Relaxed structures from a DFT study of the Σ33 (714)[11-2] symmetric tilt grain boundary in bcc W

They can include metastable forms and reference structures, such as a clean host or a free molecule. Learned potentials proposed many of the starting structures, and made any amorphous part.

One form of the boundary (W66), relaxed in r2SCAN:
66
Lattice="7.7624 0 0 0 5.2552 0 0 0 26.4877" pbc="T T T"
W 7.116 3.46 0.377
W 0.644 1.08 0.753
W 1.941 3.941 1.147
W 3.237 1.548 1.541
W 4.527 4.423 1.916
W 5.823 2.037 2.323
W 7.108 4.901 2.703
W 0.642 2.51 3.096
W 1.932 0.121 3.481
W 3.235 2.96 3.857
W 4.539 0.613 4.289
W 5.805 3.49 4.66
W 7.127 1.087 5.036
W 0.641 3.978 5.423
W 1.937 1.494 5.878
W 3.213 4.306 6.064
W 4.519 2.053 6.7
W 5.873 5.072 7.112
W 7.173 2.636 7.205
W 3.291 0.009 8.332
W 1.992 2.445 8.426
W 0.638 4.681 8.837
W 7.095 1.678 9.473
W 5.818 4.122 9.659
W 4.522 1.351 10.114
W 3.246 3.714 10.502
W 1.924 0.862 10.877
W 0.658 3.241 11.248
W 7.117 0.333 11.681
W 5.814 2.749 12.057
W 4.523 5.138 12.441
W 3.227 2.274 12.834
W 1.941 4.665 13.214
W 0.646 1.795 13.621
W 7.119 4.175 13.996
W 5.822 1.314 14.391
W 4.525 3.708 14.785
W 3.235 0.832 15.16
W 1.94 3.218 15.567
W 0.654 0.354 15.947
W 7.12 2.745 16.34
W 5.83 5.134 16.725
W 4.527 2.295 17.1
W 3.223 4.642 17.533
W 1.957 1.765 17.904
W 0.635 4.168 18.279
W 7.122 1.277 18.667
W 5.826 3.761 19.122
W 4.549 0.949 19.308
W 3.243 3.202 19.944
W 1.889 0.183 20.356
W 0.59 2.619 20.449
W 4.471 5.246 21.576
W 5.771 2.81 21.669
W 7.124 0.574 22.081
W 0.668 3.577 22.717
W 1.945 1.133 22.903
W 3.24 3.905 23.358
W 4.517 1.541 23.746
W 5.838 4.393 24.121
W 7.104 2.015 24.492
W 0.646 4.922 24.925
W 1.949 2.507 25.301
W 3.239 0.118 25.685
W 4.535 2.981 26.078
W 5.821 0.59 26.458

One form of the boundary (W132), relaxed in r2SCAN:
132
Lattice="7.7624 0 0 0 10.5103 0 0 0 26.4689" pbc="T T T"
W 0.605 1.127 0.362
W 0.605 6.377 0.364
W 1.906 3.99 0.757
W 1.902 9.243 0.762
W 3.196 1.597 1.143
W 3.203 6.849 1.144
W 4.493 4.472 1.526
W 4.489 9.73 1.536
W 5.782 2.085 1.942
W 5.785 7.341 1.933
W 7.071 4.948 2.315
W 7.075 10.205 2.313
W 0.607 2.556 2.705
W 0.604 7.814 2.701
W 1.888 0.173 3.088
W 1.899 5.42 3.088
W 3.213 2.995 3.459
W 3.197 8.248 3.46
W 4.498 0.661 3.884
W 4.513 5.914 3.898
W 5.782 3.542 4.302
W 5.764 8.809 4.273
W 7.093 6.41 4.64
W 7.074 1.147 4.655
W 0.633 4.041 5.002
W 0.599 9.287 5.023
W 1.96 1.525 5.503
W 1.902 6.786 5.496
W 3.222 4.307 5.644
W 3.166 9.594 5.639
W 4.479 7.37 6.324
W 5.93 5.184 6.724
W 7.23 2.676 6.802
W 7.109 7.988 6.818
W 5.812 10.463 6.797
W 4.574 2.527 7.265
W 3.291 5.252 7.914
W 3.322 10.427 7.935
W 1.991 7.663 8.045
W 2.012 2.366 8.061
W 0.676 4.635 8.446
W 0.659 9.906 8.463
W 7.122 1.645 9.05
W 7.139 6.903 9.049
W 5.857 4.087 9.264
W 5.853 9.35 9.27
W 4.561 1.273 9.73
W 4.564 6.564 9.696
W 3.284 3.661 10.093
W 3.28 8.917 10.119
W 1.951 0.811 10.485
W 1.967 6.068 10.479
W 0.694 3.201 10.855
W 0.689 8.451 10.853
W 7.149 0.296 11.288
W 7.155 5.552 11.274
W 5.857 2.706 11.655
W 5.855 7.955 11.658
W 4.562 5.091 12.032
W 4.557 10.346 12.053
W 3.266 2.228 12.434
W 3.263 7.477 12.433
W 1.978 4.616 12.813
W 1.977 9.87 12.825
W 0.686 1.747 13.225
W 0.684 7.003 13.226
W 7.157 4.134 13.598
W 7.158 9.383 13.597
W 5.86 1.268 13.996
W 5.856 6.521 13.991
W 4.559 3.661 14.378
W 4.566 8.913 14.377
W 3.274 0.78 14.771
W 3.27 6.038 14.761
W 1.978 3.17 15.167
W 1.981 8.426 15.176
W 0.687 0.305 15.548
W 0.692 5.562 15.549
W 7.159 2.697 15.935
W 7.156 7.954 15.939
W 5.863 5.09 16.323
W 5.874 10.338 16.323
W 4.565 2.263 16.694
W 4.55 7.515 16.693
W 3.25 4.596 17.133
W 3.264 9.85 17.118
W 1.998 1.701 17.508
W 1.981 6.969 17.537
W 0.67 4.1 17.874
W 0.689 9.363 17.889
W 7.129 6.469 18.237
W 7.163 1.224 18.258
W 5.86 3.724 18.731
W 5.803 8.986 18.737
W 4.596 0.916 18.873
W 4.54 6.203 18.879
W 3.283 3.141 19.559
W 1.95 0.047 20.031
W 1.832 5.327 19.958
W 0.533 7.835 20.037
W 0.653 2.522 20.052
W 3.188 7.983 20.499
W 4.471 5.258 21.148
W 4.441 0.083 21.17
W 5.772 2.847 21.279
W 5.75 8.145 21.295
W 7.103 0.604 21.697
W 7.086 5.875 21.68
W 0.623 3.607 22.283
W 0.64 8.865 22.284
W 1.909 1.16 22.505
W 1.906 6.424 22.499
W 3.199 3.946 22.931
W 3.201 9.237 22.964
W 4.478 6.85 23.327
W 4.482 1.594 23.353
W 5.796 4.443 23.713
W 5.812 9.699 23.72
W 7.074 2.059 24.087
W 7.068 7.31 24.089
W 0.607 4.959 24.508
W 0.614 10.214 24.522
W 1.908 2.555 24.893
W 1.906 7.804 24.89
W 3.206 0.165 25.288
W 3.2 5.42 25.266
W 4.499 3.034 25.668
W 4.496 8.283 25.668
W 5.784 5.895 26.047
W 5.785 0.64 26.059
W 7.078 3.507 26.461
W 7.077 8.763 26.459

One form of the boundary (W66), relaxed in r2SCAN:
66
Lattice="7.7624 0 0 0 5.2552 0 0 0 26.3843" pbc="T T T"
W 0.233 3.185 0.01
W 1.518 0.793 0.395
W 2.808 3.655 0.793
W 4.1 1.261 1.151
W 5.402 4.133 1.531
W 6.715 1.735 1.938
W 0.247 4.624 2.371
W 1.507 2.232 2.777
W 2.783 5.1 3.125
W 4.105 2.688 3.447
W 5.445 0.334 3.832
W 6.698 3.114 4.202
W 0.209 0.796 4.891
W 1.532 3.702 5.24
W 2.854 1.362 5.441
W 4.218 4.217 5.612
W 5.612 1.274 6.472
W 6.561 3.716 6.651
W 3.665 2.839 7.562
W 2.369 0.07 7.716
W 0.992 2.514 7.982
W 7.581 5.06 8.538
W 6.251 2.145 8.945
W 4.96 4.506 9.254
W 3.634 1.55 9.739
W 2.357 3.968 10.068
W 1.053 1.127 10.454
W 7.543 3.52 10.847
W 6.232 0.649 11.254
W 4.952 3.048 11.64
W 3.653 0.163 12.029
W 2.355 2.555 12.411
W 1.059 4.942 12.798
W 7.53 2.07 13.202
W 6.244 4.462 13.587
W 4.954 1.6 13.985
W 3.662 3.994 14.343
W 2.36 1.123 14.723
W 1.048 3.521 15.13
W 7.515 0.631 15.563
W 6.256 3.023 15.969
W 4.98 0.155 16.317
W 3.658 2.567 16.639
W 2.318 4.921 17.024
W 1.065 2.141 17.394
W 7.553 4.46 18.084
W 6.231 1.554 18.432
W 4.908 3.894 18.633
W 3.544 1.038 18.804
W 2.151 3.982 19.664
W 1.202 1.539 19.843
W 4.097 2.416 20.754
W 5.393 5.185 20.908
W 6.77 2.742 21.174
W 0.182 0.195 21.73
W 1.511 3.111 22.137
W 2.802 0.75 22.446
W 4.128 3.705 22.931
W 5.406 1.288 23.26
W 6.71 4.128 23.647
W 0.22 1.735 24.039
W 1.53 4.606 24.446
W 2.81 2.207 24.832
W 4.109 5.093 25.221
W 5.407 2.7 25.603
W 6.703 0.313 25.99

One form of the boundary (W66), relaxed in r2SCAN:
66
Lattice="7.7624 0 0 0 5.2552 0 0 0 26.4562" pbc="T T T"
W 5.77 4.021 0.062
W 7.066 1.63 0.436
W 0.597 4.508 0.84
W 1.887 2.117 1.246
W 3.179 4.979 1.616
W 4.47 2.59 2.002
W 5.765 0.2 2.389
W 7.074 3.015 2.746
W 0.608 0.693 3.185
W 1.877 3.595 3.614
W 3.187 1.195 3.957
W 4.499 4.082 4.295
W 5.835 1.542 4.804
W 7.087 4.307 4.922
W 2.002 0.043 6.094
W 3.323 2.757 6.101
W 0.687 2.542 6.559
W 7.186 5.182 7.207
W 5.89 2.342 7.362
W 4.562 4.626 7.764
W 3.265 1.632 8.323
W 1.992 4.066 8.57
W 0.697 1.249 9.009
W 7.178 3.627 9.403
W 5.853 0.778 9.782
W 4.587 3.17 10.153
W 3.283 0.272 10.575
W 1.994 2.671 10.952
W 0.694 5.057 11.34
W 7.162 2.19 11.726
W 5.872 4.58 12.118
W 4.583 1.716 12.524
W 3.292 4.102 12.893
W 1.992 1.234 13.29
W 0.696 3.625 13.664
W 7.165 0.747 14.068
W 5.875 3.138 14.474
W 4.583 0.276 14.844
W 3.293 2.665 15.231
W 1.998 5.055 15.617
W 0.689 2.24 15.974
W 7.155 4.562 16.413
W 5.885 1.66 16.842
W 4.575 4.06 17.185
W 3.263 1.173 17.523
W 1.928 3.713 18.033
W 0.675 0.949 18.15
W 4.44 2.498 19.329
W 5.761 5.212 19.322
W 7.075 2.713 19.787
W 0.576 0.073 20.436
W 1.872 2.913 20.59
W 3.2 0.629 20.993
W 4.497 3.623 21.552
W 5.771 1.189 21.798
W 7.065 4.006 22.237
W 0.584 1.628 22.631
W 1.909 4.477 23.01
W 3.176 2.085 23.381
W 4.48 4.983 23.803
W 5.768 2.584 24.18
W 7.069 0.198 24.568
W 0.601 3.065 24.954
W 1.89 0.675 25.346
W 3.179 3.539 25.752
W 4.471 1.153 26.121

One form of the boundary (W66), relaxed in r2SCAN:
66
Lattice="7.7624 0 0 0 5.2552 0 0 0 26.4417" pbc="T T T"
W 7.744 3.28 0.001
W 1.265 0.892 0.386
W 2.55 3.757 0.774
W 3.846 1.357 1.128
W 5.158 4.246 1.503
W 6.463 1.844 1.915
W 0.012 4.724 2.393
W 1.244 2.315 2.797
W 2.529 5.197 3.111
W 3.843 2.766 3.371
W 5.233 0.471 3.808
W 6.468 3.213 4.175
W 7.71 0.948 4.923
W 2.718 1.431 5.45
W 4.056 4.208 5.44
W 1.361 3.774 5.5
W 6.558 3.482 6.678
W 5.327 0.626 6.978
W 3.898 2.862 7.513
W 2.574 0.048 7.759
W 1.263 2.447 8.047
W 0.043 4.882 8.498
W 6.509 1.987 8.933
W 5.197 4.397 9.337
W 3.894 1.487 9.727
W 2.594 3.885 10.087
W 1.304 1.024 10.464
W 0.022 3.417 10.859
W 6.496 0.551 11.268
W 5.203 2.938 11.656
W 3.903 0.069 12.042
W 2.603 2.456 12.415
W 1.306 4.849 12.815
W 0.018 1.975 13.222
W 6.498 4.363 13.607
W 5.213 1.499 13.995
W 3.917 3.898 14.349
W 2.605 1.01 14.724
W 1.299 3.411 15.136
W 7.751 0.531 15.613
W 6.518 2.94 16.018
W 5.234 0.058 16.332
W 3.92 2.489 16.592
W 2.529 4.784 17.029
W 1.294 2.043 17.396
W 0.052 4.307 18.144
W 3.706 1.048 18.661
W 6.402 1.481 18.721
W 5.044 3.824 18.67
W 1.204 1.773 19.899
W 2.436 4.629 20.199
W 3.864 2.393 20.734
W 5.188 5.207 20.98
W 6.499 2.808 21.268
W 7.72 0.373 21.719
W 1.253 3.268 22.154
W 2.565 0.858 22.558
W 3.868 3.768 22.948
W 5.169 1.37 23.307
W 6.459 4.232 23.685
W 7.74 1.838 24.08
W 1.266 4.704 24.489
W 2.559 2.317 24.876
W 3.859 5.186 25.262
W 5.159 2.799 25.636
W 6.457 0.407 26.036

The cleaved cell (W66), relaxed in r2SCAN:
66
Lattice="7.7624 0 0 0 5.2552 0 0 0 39.4877" pbc="T T F"
W 3.133 5.141 7.091
W 1.933 2.212 7.42
W 0.675 4.636 7.754
W 7.157 1.783 8.113
W 5.85 4.204 8.483
W 4.527 1.335 8.797
W 3.247 3.716 9.205
W 1.931 0.859 9.648
W 0.649 3.243 10.016
W 7.098 0.38 10.387
W 5.812 2.776 10.766
W 4.521 5.17 11.173
W 3.24 2.29 11.581
W 1.943 4.672 11.96
W 0.645 1.801 12.365
W 7.116 4.191 12.731
W 5.829 1.324 13.123
W 4.537 3.719 13.516
W 3.24 0.846 13.903
W 1.948 3.233 14.302
W 0.665 0.368 14.684
W 7.129 2.761 15.076
W 5.839 5.15 15.453
W 4.536 2.308 15.832
W 3.237 4.652 16.267
W 1.967 1.775 16.64
W 0.645 4.179 17.011
W 7.134 1.289 17.398
W 5.835 3.779 17.863
W 4.563 0.965 18.038
W 3.256 3.213 18.68
W 1.904 0.195 19.083
W 0.6 2.64 19.18
W 4.481 0.013 20.308
W 5.786 2.822 20.404
W 7.137 0.585 20.808
W 0.682 3.592 21.45
W 1.953 1.151 21.625
W 3.252 3.916 22.09
W 4.526 1.551 22.477
W 5.848 4.403 22.848
W 7.118 2.025 23.221
W 0.655 4.936 23.655
W 1.957 2.522 24.035
W 3.248 0.133 24.412
W 4.546 2.996 24.804
W 5.829 0.605 25.186
W 7.121 3.474 25.585
W 0.656 1.091 25.972
W 1.948 3.951 26.365
W 3.235 1.563 26.757
W 4.526 4.429 27.123
W 5.825 2.044 27.527
W 7.121 4.918 27.907
W 0.639 2.543 28.314
W 1.931 0.148 28.722
W 3.217 3.008 29.101
W 4.53 0.615 29.471
W 5.812 3.487 29.839
W 7.128 1.089 30.283
W 0.646 3.963 30.691
W 1.969 1.577 31.005
W 3.276 4.411 31.375
W 4.556 2.008 31.734
W 5.814 4.839 32.068
W 7.014 2.514 32.397
